Relaxed point defects in CuLiGe4Al2N8 (P1)

Each is one defect in a periodic cell, named by the atoms that it adds and removes. Nearby atoms may have rearranged, and its site needn't be the most stable one. Unless it was free, the lattice is the bulk crystal's, which may come from another functional.

Cu in place of one N atom (Al8Cu5Ge16Li4N31, charge -1, atomic moments summing to 0.6 μB), loosely relaxed in r2SCAN:
64
Lattice="-6.2967 5.3828 -5.1048 -6.3012 -5.388 5.1049 -6.2968 5.3932 5.1159" pbc="T T T"
N -7.766 3.588 -3.337
N -4.791 3.593 -3.316
Ge -6.308 4.504 -2.652
N -7.916 1.924 -0.908
N -10.871 1.857 -0.823
N -4.598 1.91 -0.793
N -6.305 4.347 -0.783
N -10.91 7.267 -0.732
N -9.46 4.538 -0.558
Ge -9.333 0.945 -0.12
Ge -3.148 0.971 -0.085
Al -11.018 3.552 -0.057
Ge -7.88 3.596 -0.106
Al -10.995 9.048 -0.099
Cu -12.519 0.929 -0.008
Cu -6.307 0.944 -0.028
Al -4.758 3.625 -0.041
Ge -9.454 6.32 -0.05
N -7.778 -1.855 1.785
N -4.832 -1.789 1.823
N -3.162 1.095 1.779
N -11.136 3.501 1.823
N -7.789 3.52 1.777
N -14.082 3.581 1.834
N -4.839 3.553 1.814
N -9.452 6.471 1.821
Cu -9.495 0.36 1.992
N -12.766 0.891 2.002
N -6.197 0.882 2
N -12.581 6.253 1.977
Li -3.151 -0.864 2.45
Li -9.469 4.456 2.44
Al -14.166 7.222 2.373
Ge -6.322 -0.907 2.483
Al -14.235 1.846 2.503
Al -7.791 1.758 2.474
Ge -4.691 1.833 2.506
Ge -12.579 4.447 2.487
Ge -6.315 4.45 2.468
Ge -11.056 7.194 2.46
Ge -11.111 1.722 2.574
Li -9.42 -1.708 2.877
N -8.005 -3.467 4.314
N -6.311 4.355 4.33
N -6.303 -1.059 4.351
N -14.309 1.876 4.367
N -7.98 1.928 4.353
N -12.627 4.369 4.353
N -15.735 4.509 4.385
N -11.02 1.943 4.483
N -9.461 4.581 4.531
N -9.462 -0.865 4.63
Ge -9.492 0.981 4.94
Ge -14.213 3.632 5.021
Ge -7.89 3.658 5.033
Ge -7.865 -1.755 5.086
Cu -12.65 0.863 5.101
Cu -6.324 0.904 5.059
Al -11.047 3.676 5.078
N -9.447 1.103 6.827
N -12.574 0.861 7.122
Li -9.46 -0.833 7.472
Al -14.119 1.775 7.564
Ge -10.991 1.839 7.552

Cu in place of one N atom (Al8Cu5Ge16Li4N31, charge -3, atomic moments summing to 0.5 μB), loosely relaxed in r2SCAN:
64
Lattice="-6.2967 5.3828 -5.1048 -6.3012 -5.388 5.1049 -6.2968 5.3932 5.1159" pbc="T T T"
N -7.796 3.517 -3.314
N -4.814 3.555 -3.277
Ge -6.334 4.432 -2.664
N -10.914 1.763 -0.788
N -8.005 1.807 -0.793
N -6.33 4.362 -0.784
N -4.65 2.062 -0.692
N -10.937 7.239 -0.734
N -9.443 4.501 -0.52
Al -11.044 3.515 -0.187
Ge -9.451 0.877 -0.067
Ge -7.841 3.538 -0.122
Ge -9.457 6.329 -0.094
Cu -6.221 0.905 -0.018
Ge -3.152 1.022 -0.022
Al -4.726 3.734 -0.016
Al -11.072 8.959 -0.021
Cu -12.575 6.236 0.085
N -11.134 3.339 1.6
N -7.748 3.48 1.737
Li -9.474 4.424 1.723
N -4.848 -1.89 1.849
N -9.422 0.977 1.804
N -9.434 6.508 1.769
N -7.831 -1.851 1.877
N -3.124 1.196 1.894
N -4.843 3.618 1.853
N -13.892 3.681 1.948
N -12.613 0.847 2.02
N -6.268 0.878 2.018
N -12.527 6.269 2.069
Li -3.151 -0.853 2.371
Al -14.142 7.158 2.444
Li -9.46 -0.925 2.54
Ge -6.327 -0.932 2.468
Ge -11.01 1.742 2.456
Al -7.863 1.77 2.489
Al -14.114 1.918 2.495
Ge -4.721 1.864 2.503
Ge -6.368 4.448 2.538
Ge -10.986 7.209 2.584
Ge -12.133 4.522 2.742
Cu -9.741 4.641 3.907
N -6.259 -1.026 4.315
N -10.989 1.726 4.346
N -7.902 1.734 4.347
N -14.284 1.853 4.368
N -6.317 4.269 4.378
N -7.952 -3.345 4.457
N -12.768 4.31 4.545
N -9.409 -0.831 4.614
N -15.823 4.493 4.557
Ge -8.062 3.606 4.948
Ge -9.424 0.956 5.026
Cu -6.389 -4.552 5.081
Al -11.185 3.487 5.079
Ge -14.3 3.562 5.124
Ge -7.793 -1.667 5.199
Cu -12.642 0.854 5.154
N -9.453 1.055 6.898
N -12.645 0.864 7.164
Li -9.382 -0.89 7.588
Ge -11.029 1.751 7.589
Al -14.203 1.807 7.723

Cu in place of one Al atom (Al7Cu5Ge16Li4N32, charge -2), relaxed in r2SCAN:
64
Lattice="-6.2967 5.3828 -5.1048 -6.3012 -5.388 5.1049 -6.2968 5.3932 5.1159" pbc="T T T"
N -4.832 3.541 -3.318
N -7.785 3.577 -3.282
Ge -6.301 4.467 -2.636
N -10.924 1.852 -0.755
N -8.01 1.869 -0.773
N -4.603 1.86 -0.762
N -6.302 4.312 -0.779
N -10.902 7.251 -0.753
N -9.468 4.53 -0.611
Ge -3.15 0.918 -0.066
Al -11.026 3.596 -0.081
Ge -7.891 3.602 -0.053
Al -4.736 3.596 -0.059
Ge -9.457 6.301 -0.068
Al -11.028 8.997 -0.079
Ge -9.457 0.923 -0.043
Cu -6.325 0.88 -0.03
Cu -12.531 6.211 0.002
N -4.82 -1.883 1.791
N -7.776 -1.848 1.793
N -9.564 0.957 1.772
N -3.129 1.082 1.792
N -11.13 3.55 1.794
N -4.838 3.533 1.81
N -14.082 3.56 1.798
N -7.85 3.696 1.763
N -9.46 6.458 1.801
N -6.181 0.806 1.941
N -12.618 0.885 2.03
N -12.589 6.262 2.052
Li -3.169 -0.88 2.427
Li -9.437 -0.872 2.456
Ge -6.291 -0.925 2.451
Al -14.173 1.816 2.484
Ge -11.002 1.799 2.468
Cu -7.878 1.796 2.549
Ge -4.739 1.786 2.479
Ge -6.348 4.422 2.459
Ge -12.598 4.453 2.469
Li -9.463 4.48 2.463
Al -14.188 7.206 2.469
Ge -11.019 7.209 2.491
N -7.999 -3.527 4.334
N -6.319 -1.092 4.324
N -10.9 1.851 4.345
N -12.611 4.288 4.33
N -6.323 4.324 4.339
N -14.292 1.857 4.358
N -15.747 4.523 4.514
N -9.455 4.526 4.548
N -9.463 -0.869 4.55
N -7.925 1.816 4.554
Ge -7.896 -1.788 5.03
Ge -14.195 3.602 5.045
Al -11.024 3.584 5.041
Cu -6.311 -4.519 5.099
Cu -12.581 0.874 5.105
Ge -9.432 0.929 5.052
Ge -7.886 3.571 5.056
N -9.469 1.03 6.938
N -12.588 0.869 7.14
Li -9.472 -0.9 7.55
Al -14.165 1.8 7.575
Ge -11.024 1.792 7.606

Cu in place of one Al atom (Al7Cu5Ge16Li4N32, charge -1, atomic moments summing to 0.9 μB), loosely relaxed in r2SCAN:
64
Lattice="-6.2967 5.3828 -5.1048 -6.3012 -5.388 5.1049 -6.2968 5.3932 5.1159" pbc="T T T"
N -4.83 3.536 -3.31
N -7.786 3.556 -3.31
Ge -6.308 4.455 -2.645
N -10.929 1.854 -0.764
N -8.02 1.872 -0.767
N -6.311 4.306 -0.784
N -4.625 1.84 -0.739
N -10.911 7.244 -0.741
N -9.472 4.535 -0.602
Ge -3.142 0.916 -0.064
Al -11.029 3.596 -0.074
Ge -7.901 3.619 -0.053
Al -4.736 3.597 -0.063
Ge -9.454 6.307 -0.059
Al -11.029 8.994 -0.07
Ge -9.478 0.922 -0.048
Cu -6.377 0.933 0.019
Cu -12.6 6.261 0.025
N -4.812 -1.882 1.792
N -7.773 -1.839 1.8
N -9.56 0.981 1.78
N -3.119 1.072 1.796
N -4.834 3.533 1.807
N -14.081 3.56 1.808
N -11.136 3.551 1.802
N -7.836 3.669 1.772
N -9.459 6.46 1.809
N -6.135 0.793 1.958
N -12.617 0.873 2.022
N -12.589 6.263 2.055
Li -3.159 -0.888 2.429
Ge -6.276 -0.954 2.471
Li -9.44 -0.873 2.452
Cu -7.811 1.707 2.47
Al -14.166 1.814 2.485
Ge -11.022 1.802 2.471
Ge -4.693 1.802 2.494
Ge -6.337 4.433 2.456
Ge -12.601 4.455 2.485
Li -9.46 4.481 2.459
Al -14.187 7.204 2.475
Ge -11.017 7.207 2.503
N -7.999 -3.524 4.339
N -6.318 -1.072 4.339
N -10.907 1.852 4.344
N -6.319 4.319 4.333
N -7.943 1.814 4.448
N -14.292 1.863 4.36
N -12.614 4.324 4.356
N -9.462 -0.875 4.541
N -15.749 4.525 4.524
N -9.457 4.525 4.543
Ge -7.894 -1.788 5.039
Ge -9.444 0.918 5.035
Al -11.024 3.584 5.04
Ge -7.886 3.577 5.032
Cu -6.302 -4.518 5.091
Cu -12.586 0.866 5.1
Ge -14.195 3.601 5.051
N -9.456 1.04 6.914
N -12.587 0.872 7.132
Li -9.466 -0.892 7.551
Al -14.165 1.804 7.579
Ge -11.018 1.789 7.594

Cu in place of one Ge atom (Al8Cu5Ge15Li4N32, charge -3), loosely relaxed in r2SCAN:
64
Lattice="-6.2967 5.3828 -5.1048 -6.3012 -5.388 5.1049 -6.2968 5.3932 5.1159" pbc="T T T"
N -4.819 3.547 -3.305
N -7.827 3.574 -3.107
Ge -6.342 4.428 -2.631
N -10.897 1.856 -0.767
N -4.635 1.904 -0.751
N -10.906 7.23 -0.754
N -7.985 1.823 -0.746
N -6.292 4.356 -0.734
N -9.46 4.519 -0.553
Ge -9.455 0.906 -0.072
Ge -3.184 0.881 -0.097
Al -11.027 3.582 -0.074
Ge -7.865 3.585 -0.091
Al -4.731 3.619 -0.057
Ge -9.455 6.303 -0.063
Al -11.06 8.989 -0.073
Cu -6.297 0.86 -0.024
Cu -12.596 6.273 0.031
N -4.834 -1.852 1.795
N -7.789 -1.836 1.804
N -9.457 1.058 1.789
N -3.153 1.069 1.79
N -11.131 3.527 1.791
N -7.764 3.545 1.778
N -4.82 3.536 1.796
N -14.073 3.551 1.804
N -9.449 6.47 1.797
N -12.583 0.872 2.039
N -6.274 0.864 1.997
N -12.582 6.251 2.045
Li -3.144 -0.893 2.418
Li -9.461 -0.884 2.464
Ge -6.3 -0.934 2.466
Al -14.169 1.793 2.458
Ge -11.014 1.798 2.499
Al -7.868 1.814 2.509
Ge -4.714 1.815 2.479
Ge -12.588 4.448 2.485
Li -9.438 4.488 2.466
Ge -6.297 4.453 2.532
Al -14.177 7.235 2.468
Ge -11.019 7.214 2.509
N -8.017 -3.519 4.348
N -6.311 -1.115 4.324
N -7.928 1.7 4.304
N -14.305 1.856 4.336
N -12.629 4.283 4.345
N -6.202 4.392 4.317
N -10.908 1.85 4.36
N -9.631 4.616 4.403
N -15.739 4.51 4.545
N -9.469 -0.872 4.553
Ge -7.908 -1.788 5.033
Ge -9.385 0.957 5.02
Ge -14.193 3.585 5.048
Al -10.987 3.615 5.028
Cu -6.344 -4.555 5.115
Cu -12.599 0.902 5.101
Cu -7.98 3.633 5.09
N -9.454 1.039 6.915
N -12.602 0.887 7.115
Li -9.465 -0.894 7.555
Al -14.17 1.806 7.601
Ge -11.016 1.801 7.586

Cu in place of one Ge atom (Al8Cu5Ge15Li4N32, charge -2, atomic moments summing to 0.9 μB), loosely relaxed in r2SCAN:
64
Lattice="-6.2967 5.3828 -5.1048 -6.3012 -5.388 5.1049 -6.2968 5.3932 5.1159" pbc="T T T"
N -4.815 3.545 -3.3
N -7.815 3.581 -3.14
Ge -6.333 4.432 -2.626
N -10.926 1.834 -0.751
N -4.63 1.887 -0.755
N -7.992 1.834 -0.747
N -6.289 4.348 -0.736
N -10.915 7.222 -0.744
N -9.461 4.515 -0.555
Ge -9.453 0.908 -0.07
Ge -3.188 0.881 -0.084
Al -11.027 3.58 -0.069
Ge -7.868 3.591 -0.088
Al -4.722 3.612 -0.065
Ge -9.454 6.298 -0.06
Al -11.025 8.98 -0.064
Cu -6.299 0.868 -0.019
N -4.837 -1.852 1.806
N -7.786 -1.839 1.809
N -9.459 1.059 1.792
N -3.155 1.066 1.797
N -14.077 3.549 1.806
N -11.132 3.532 1.797
N -4.809 3.532 1.791
N -7.763 3.554 1.781
N -9.452 6.458 1.802
N -12.586 0.872 2.024
N -6.284 0.867 2.009
N -12.587 6.255 2.032
Li -3.145 -0.897 2.421
Li -9.458 -0.886 2.457
Ge -6.302 -0.934 2.474
Al -14.172 1.793 2.466
Ge -11.02 1.802 2.497
Al -7.874 1.822 2.486
Ge -4.714 1.812 2.486
Ge -6.283 4.448 2.501
Ge -12.596 4.451 2.483
Li -9.438 4.483 2.485
Al -14.176 7.242 2.472
Ge -11.02 7.208 2.501
N -6.314 -1.09 4.34
N -7.964 1.789 4.307
N -14.306 1.855 4.343
N -12.628 4.295 4.345
N -6.18 4.366 4.305
N -8.015 -3.527 4.354
N -10.918 1.852 4.362
N -9.456 -0.859 4.543
N -15.729 4.514 4.548
N -9.589 4.576 4.462
Ge -7.906 -1.791 5.039
Ge -9.408 0.957 5.025
Al -11.01 3.611 5.037
Cu -7.892 3.648 5.031
Cu -6.362 -4.606 5.08
Cu -12.606 0.898 5.103
Cu -6.367 0.905 5.101
Ge -14.186 3.585 5.053
N -9.454 1.055 6.911
N -12.6 0.88 7.122
Li -9.458 -0.889 7.556
Al -14.174 1.802 7.6
Ge -11.021 1.801 7.592

Al in place of one N atom (Al9Cu4Ge16Li4N31, charge +2), loosely relaxed in r2SCAN:
64
Lattice="-6.2967 5.3828 -5.1048 -6.3012 -5.388 5.1049 -6.2968 5.3932 5.1159" pbc="T T T"
N -4.745 3.548 -3.334
Ge -6.272 4.419 -2.656
N -7.987 1.723 -0.932
N -10.865 1.811 -0.784
N -4.558 1.828 -0.77
N -6.322 4.23 -0.81
N -10.864 7.202 -0.752
N -9.396 4.484 -0.62
Ge -9.415 0.842 -0.154
Ge -9.379 6.254 -0.153
Ge -3.028 0.97 -0.051
Al -10.944 3.559 -0.136
Al -4.749 3.593 -0.055
Al -10.949 8.958 -0.096
Cu -12.563 0.893 -0.015
Ge -7.862 3.39 -0.03
Cu -6.49 1.01 0.089
N -9.403 0.99 1.727
N -13.996 3.5 1.742
N -14.038 8.911 1.749
N -7.725 -1.852 1.754
N -4.734 -1.874 1.778
N -3.102 1.075 1.789
N -5.02 3.526 1.812
N -10.88 3.571 1.824
N -9.368 6.311 1.798
N -6.2 0.809 2.001
N -12.53 0.852 1.999
N -12.456 6.215 2.004
Al -7.804 1.715 2.322
Ge -6.225 -0.992 2.445
Li -9.387 -0.926 2.432
Li -3.083 -0.921 2.436
Ge -12.551 4.386 2.383
Al -9.149 4.467 2.385
Al -14.095 7.139 2.367
Ge -10.925 7.254 2.436
Ge -10.942 1.726 2.451
Al -14.099 1.773 2.473
Ge -4.692 1.82 2.487
Ge -6.476 4.542 2.579
Li -11.176 5.454 3.906
N -7.948 1.884 4.208
N -7.917 -3.536 4.286
N -6.248 -1.091 4.316
N -10.864 1.748 4.307
N -14.219 1.828 4.34
N -12.525 4.233 4.28
N -6.218 4.35 4.435
N -9.448 4.533 4.391
N -9.42 -0.922 4.525
N -15.691 4.457 4.466
Ge -7.833 -1.806 4.978
Ge -9.372 0.873 4.969
Ge -14.133 3.572 5.003
Ge -7.79 3.576 5.01
Cu -12.575 0.743 5.098
Cu -6.304 0.873 5.064
Al -11.002 3.417 5.057
N -9.372 1.022 6.818
N -12.48 0.911 7.093
Li -9.469 -0.92 7.486
Al -14.056 1.801 7.532
Ge -10.909 1.772 7.567

Al in place of one N atom (Al9Cu4Ge16Li4N31, charge +4), loosely relaxed in r2SCAN:
64
Lattice="-6.2967 5.3828 -5.1048 -6.3012 -5.388 5.1049 -6.2968 5.3932 5.1159" pbc="T T T"
N -7.753 3.563 -3.344
N -4.739 3.662 -3.268
Ge -6.352 4.509 -2.639
N -10.914 1.9 -0.78
N -7.964 1.918 -0.773
N -4.587 1.93 -0.808
N -6.343 4.395 -0.786
N -10.915 7.294 -0.767
N -9.454 4.587 -0.592
Ge -9.433 0.983 -0.181
Ge -3.15 0.934 -0.066
Al -11.002 3.65 -0.088
Ge -7.909 3.671 -0.093
Al -4.812 3.658 -0.062
Ge -9.456 6.363 -0.085
Al -11.065 9.021 -0.099
Cu -6.279 0.94 -0.049
N -4.873 -1.824 1.769
N -7.906 -1.691 1.836
N -3.147 1.089 1.783
N -11.107 3.547 1.788
N -14.099 3.616 1.785
N -7.79 3.604 1.772
N -4.811 3.599 1.789
N -9.451 6.537 1.794
N -12.64 0.908 1.966
N -6.249 0.908 1.976
N -12.614 6.269 1.967
Al -9.494 -0.619 2.233
Li -3.162 -0.86 2.42
Li -9.454 4.536 2.439
Al -14.178 7.223 2.444
Ge -11.086 7.159 2.431
Ge -6.274 -0.874 2.477
Ge -11.094 1.831 2.495
Al -14.199 1.863 2.46
Al -7.684 1.936 2.507
Ge -4.681 1.861 2.469
Ge -12.593 4.467 2.464
Ge -6.291 4.498 2.461
Li -9.443 -2.51 3.476
N -8.008 -3.456 4.291
N -6.282 -0.997 4.328
N -9.453 -0.786 4.3
N -14.29 1.92 4.344
N -8.004 1.902 4.316
N -12.616 4.382 4.33
N -6.331 4.376 4.323
N -10.955 1.881 4.353
N -9.459 4.567 4.517
N -15.764 4.569 4.612
Ge -7.801 -1.737 5.048
Ge -9.461 0.986 5.011
Ge -14.17 3.643 5.006
Al -11.031 3.659 5.02
Ge -7.903 3.657 5.019
Cu -6.269 -4.451 5.068
Cu -12.615 0.96 5.077
Cu -6.304 0.958 5.058
N -9.45 1.075 6.867
N -12.552 0.898 7.079
Li -9.462 -0.841 7.546
Al -14.093 1.785 7.514
Ge -11.001 1.846 7.56

Al in place of one N atom (Al9Cu4Ge16Li4N31, charge -2), loosely relaxed in r2SCAN:
64
Lattice="-6.2967 5.3828 -5.1048 -6.3012 -5.388 5.1049 -6.2968 5.3932 5.1159" pbc="T T T"
N -4.793 3.555 -3.267
N -7.729 3.504 -3.217
Ge -6.279 4.454 -2.621
N -7.993 1.791 -0.764
N -6.307 4.368 -0.758
N -10.936 7.235 -0.751
N -10.914 1.792 -0.745
N -4.644 1.997 -0.7
N -9.447 4.491 -0.488
Al -11.071 3.537 -0.139
Ge -7.819 3.529 -0.122
Ge -9.453 6.341 -0.134
Ge -9.451 0.892 -0.04
Cu -6.224 0.858 -0.013
Ge -3.149 0.969 -0.003
Al -4.729 3.69 -0.016
Al -10.986 8.95 -0.012
Cu -12.555 6.247 0.076
Li -9.459 4.498 1.552
N -11.193 3.458 1.706
N -7.749 3.476 1.735
N -9.461 6.545 1.715
N -7.802 -1.853 1.844
N -9.454 1.036 1.829
N -4.863 3.601 1.847
N -4.855 -1.883 1.868
N -3.161 1.147 1.894
N -14.064 3.624 1.863
N -12.602 0.869 2.027
N -6.295 0.868 2.017
N -12.544 6.243 2.08
Li -3.146 -0.885 2.356
Li -9.448 -0.903 2.511
Ge -6.324 -0.933 2.486
Ge -11.029 1.788 2.507
Al -7.871 1.785 2.518
Al -14.157 1.856 2.471
Ge -4.749 1.857 2.492
Ge -12.535 4.446 2.549
Al -14.149 7.154 2.49
Ge -6.379 4.449 2.57
Ge -10.992 7.216 2.566
Al -9.451 4.568 3.793
N -6.293 -1.027 4.337
N -14.275 1.858 4.339
N -7.979 -3.367 4.429
N -10.992 1.756 4.381
N -7.902 1.757 4.388
N -12.692 4.286 4.405
N -6.202 4.288 4.412
N -9.452 -0.811 4.581
N -15.755 4.507 4.574
Ge -9.435 0.972 5.049
Cu -6.399 -4.532 5.089
Ge -7.873 -1.682 5.1
Al -11.114 3.539 5.098
Ge -14.228 3.566 5.097
Ge -7.884 3.612 5.092
Cu -12.654 0.872 5.175
N -9.455 1.068 6.924
N -12.633 0.86 7.178
Li -9.467 -0.882 7.596
Ge -11.038 1.765 7.62
Al -14.212 1.78 7.693

Al in place of one N atom (Al9Cu4Ge16Li4N31, charge -4), loosely relaxed in r2SCAN:
64
Lattice="-6.2967 5.3828 -5.1048 -6.3012 -5.388 5.1049 -6.2968 5.3932 5.1159" pbc="T T T"
N -4.845 3.495 -3.288
Ge -6.391 4.42 -2.711
N -8.013 1.774 -1.016
N -9.534 4.662 -0.952
N -4.664 1.826 -0.771
N -10.928 1.933 -0.816
N -6.399 4.242 -0.838
N -10.901 7.3 -0.742
Ge -8.061 3.488 -0.249
Al -11.023 3.718 -0.249
Al -4.849 3.567 -0.077
Ge -9.44 6.303 -0.134
Cu -12.512 1.034 0.048
Cu -6.465 0.965 -0.012
Ge -3.186 0.969 -0.048
Cu -12.472 6.226 -0.025
Al -10.946 9.035 -0.012
Ge -9.394 0.938 0.092
N -10.862 4.09 1.58
Al -9.404 2.982 1.727
N -9.425 6.561 1.739
N -14.114 8.895 1.673
N -3.141 1.229 1.775
N -13.946 3.543 1.792
N -4.976 3.546 1.798
N -12.706 0.79 2
N -6.206 0.858 2.016
N -12.591 6.249 1.991
Li -3.148 -0.844 2.19
Al -14.212 7.148 2.295
Ge -6.29 -0.949 2.408
Ge -10.536 1.074 2.417
Ge -12.447 4.451 2.417
Li -9.456 -1.05 2.546
Al -14.101 1.801 2.486
Ge -4.711 1.852 2.513
Ge -11.056 7.182 2.46
Ge -6.347 4.483 2.634
Al -7.838 1.526 2.754
N -7.944 3.573 2.768
Li -9.445 4.96 2.771
N -8.023 -3.542 4.293
N -6.386 -1.06 4.265
N -14.271 1.868 4.342
N -12.563 4.31 4.293
N -15.719 4.493 4.448
N -10.988 1.764 4.487
N -6.19 4.417 4.486
N -7.944 1.678 4.631
N -9.499 -0.996 4.659
N -9.536 4.573 4.683
Ge -7.873 3.569 4.851
Ge -7.884 -1.833 5.048
Al -11.044 3.506 5.018
Ge -14.175 3.623 4.964
Cu -12.643 0.73 5.072
Ge -9.54 0.838 5.071
N -14.055 3.56 6.847
N -9.519 0.947 6.929
N -11.141 3.519 6.879
N -12.632 0.853 7.128
Li -9.452 -0.93 7.528
Al -14.153 1.844 7.539
Ge -11.025 1.786 7.589

Al in place of one N atom (Al9Cu4Ge16Li4N31, charge +3, atomic moments summing to 0.8 μB), loosely relaxed in r2SCAN:
64
Lattice="-6.2967 5.3828 -5.1048 -6.3012 -5.388 5.1049 -6.2968 5.3932 5.1159" pbc="T T T"
N -4.742 3.666 -3.279
Ge -6.369 4.511 -2.67
N -7.896 1.971 -0.883
N -4.582 1.942 -0.819
N -6.326 4.427 -0.807
N -10.925 7.306 -0.761
N -10.819 1.858 -0.725
N -9.466 4.586 -0.588
Ge -3.151 0.943 -0.07
Ge -9.255 1.008 -0.058
Al -10.988 3.599 -0.05
Ge -7.891 3.683 -0.135
Al -4.807 3.668 -0.071
Ge -9.47 6.361 -0.079
Al -11.042 9.055 -0.114
Cu -12.523 0.944 -0.041
Cu -6.308 0.967 -0.047
N -7.781 3.608 1.736
N -14.05 8.939 1.723
N -4.873 -1.834 1.806
N -3.168 1.094 1.78
N -11.105 3.469 1.825
N -14.103 3.621 1.803
N -4.81 3.6 1.781
N -9.443 6.532 1.799
N -7.928 -1.672 1.857
N -12.582 6.236 1.941
N -12.728 0.903 1.966
N -6.236 0.899 1.98
Al -9.548 -0.516 2.242
Li -3.162 -0.867 2.415
Al -7.757 1.887 2.381
Li -9.464 4.507 2.433
Al -14.15 7.206 2.386
Ge -11.082 7.164 2.422
Ge -6.278 -0.881 2.5
Ge -11.108 1.71 2.544
Al -14.231 1.868 2.47
Ge -4.697 1.863 2.473
Ge -12.567 4.432 2.478
Ge -6.294 4.491 2.45
Li -9.432 -2.466 3.438
N -8.042 1.899 4.235
N -8.011 -3.446 4.299
N -9.455 -0.781 4.324
N -6.331 4.376 4.308
N -6.267 -1.025 4.352
N -14.303 1.92 4.355
N -11.009 1.897 4.423
N -12.624 4.389 4.352
N -9.474 4.571 4.519
N -15.748 4.592 4.582
Ge -9.49 1.003 5.003
Cu -6.349 0.967 5.028
Ge -7.907 3.642 4.973
Ge -14.193 3.651 5.019
Ge -7.811 -1.725 5.066
Cu -12.653 0.964 5.112
Al -11.045 3.658 5.052
N -9.436 1.07 6.855
N -12.532 0.908 7.116
Al -14.084 1.798 7.522
Li -9.458 -0.823 7.571
Ge -10.957 1.836 7.619

Al in place of one N atom (Al9Cu4Ge16Li4N31, charge +1, atomic moments summing to 0.5 μB), loosely relaxed in r2SCAN:
64
Lattice="-6.2967 5.3828 -5.1048 -6.3012 -5.388 5.1049 -6.2968 5.3932 5.1159" pbc="T T T"
Ge -6.253 4.423 -2.685
N -7.981 1.805 -0.886
N -10.858 1.819 -0.76
N -4.553 1.818 -0.783
N -6.297 4.259 -0.848
N -10.865 7.226 -0.76
N -9.454 4.522 -0.725
Ge -9.398 6.257 -0.163
Ge -9.388 0.871 -0.128
Ge -3.028 0.946 -0.064
Al -10.952 3.576 -0.147
Al -4.759 3.581 -0.068
Al -10.941 8.979 -0.112
Ge -7.892 3.533 -0.03
Cu -12.522 6.197 -0.001
Cu -6.473 1.082 0.111
N -14.014 3.497 1.74
N -14.026 8.918 1.742
N -4.742 -1.847 1.772
N -9.412 0.94 1.752
N -3.119 1.081 1.777
N -5.011 3.528 1.796
N -10.907 3.564 1.802
N -9.36 6.262 1.784
N -11.028 8.924 1.763
N -6.263 0.842 2.028
N -12.532 0.861 1.988
N -12.464 6.212 2.042
Al -9.047 4.327 2.342
Ge -6.248 -0.976 2.434
Li -9.388 -0.942 2.442
Li -3.089 -0.901 2.387
Ge -10.935 1.73 2.446
Ge -12.557 4.375 2.374
Al -14.091 7.163 2.405
Ge -10.909 7.233 2.419
Al -14.111 1.767 2.467
Al -7.882 1.762 2.462
Ge -4.717 1.823 2.48
Ge -6.492 4.548 2.533
Li -11.173 5.44 3.868
N -7.924 -3.546 4.274
N -6.267 -1.109 4.303
N -14.227 1.827 4.333
N -10.843 1.753 4.308
N -12.522 4.218 4.273
N -7.906 1.778 4.359
N -6.218 4.34 4.413
N -9.439 4.514 4.392
N -9.432 -0.934 4.539
N -15.675 4.484 4.463
Ge -7.845 -1.822 4.974
Ge -9.387 0.85 5.027
Ge -7.782 3.543 4.993
Ge -14.131 3.57 4.997
Cu -6.27 -4.508 5.07
Cu -12.556 0.753 5.092
Al -10.991 3.422 5.051
N -9.373 1.027 6.873
N -14.03 3.522 6.864
N -12.443 0.938 7.088
Li -9.483 -0.922 7.495
Al -14.051 1.766 7.516
Ge -10.905 1.803 7.593

Al in place of one N atom (Al9Cu4Ge16Li4N31, charge -1, atomic moments summing to 0.5 μB), loosely relaxed in r2SCAN:
64
Lattice="-6.2967 5.3828 -5.1048 -6.3012 -5.388 5.1049 -6.2968 5.3932 5.1159" pbc="T T T"
N -4.797 3.552 -3.27
N -7.737 3.51 -3.231
Ge -6.285 4.452 -2.613
N -10.913 1.804 -0.751
N -7.988 1.811 -0.746
N -4.646 1.996 -0.703
N -6.316 4.362 -0.745
N -10.922 7.238 -0.737
N -9.451 4.492 -0.47
Al -11.08 3.538 -0.128
Ge -7.828 3.541 -0.084
Ge -9.451 6.333 -0.095
Ge -9.452 0.906 -0.039
Cu -6.226 0.86 -0.011
Ge -3.136 1.012 -0.025
Al -4.723 3.69 -0.026
Al -10.993 8.964 -0.018
Cu -12.544 6.235 0.076
Li -9.491 4.476 1.55
N -11.189 3.467 1.729
N -4.848 -1.874 1.832
N -7.802 -1.831 1.824
N -9.449 1.052 1.827
N -7.77 3.523 1.802
N -14.074 3.604 1.845
N -4.838 3.582 1.837
N -9.45 6.482 1.79
N -3.156 1.114 1.87
N -12.605 0.863 2.028
N -6.285 0.88 2.017
N -12.549 6.248 2.08
Li -3.144 -0.892 2.398
Li -9.45 -0.89 2.501
Ge -6.315 -0.921 2.471
Al -14.163 1.841 2.476
Ge -11.031 1.778 2.503
Al -7.864 1.786 2.525
Ge -4.731 1.842 2.499
Ge -12.565 4.446 2.529
Ge -6.317 4.453 2.547
Al -14.151 7.163 2.502
Ge -11.002 7.222 2.568
Al -9.492 4.53 3.839
N -6.293 -1.031 4.324
N -7.961 -3.376 4.398
N -10.992 1.726 4.377
N -7.894 1.75 4.395
N -14.29 1.861 4.352
N -12.717 4.297 4.385
N -6.206 4.301 4.39
N -9.447 -0.817 4.57
N -15.77 4.525 4.563
Cu -6.374 -4.519 5.095
Ge -7.872 -1.69 5.082
Ge -9.428 0.959 5.053
Al -11.192 3.482 5.069
Ge -14.25 3.584 5.079
Ge -7.839 3.585 5.089
Cu -12.663 0.872 5.17
N -9.45 1.069 6.925
N -12.619 0.868 7.177
Li -9.459 -0.879 7.587
Ge -11.025 1.779 7.616
Al -14.183 1.825 7.662
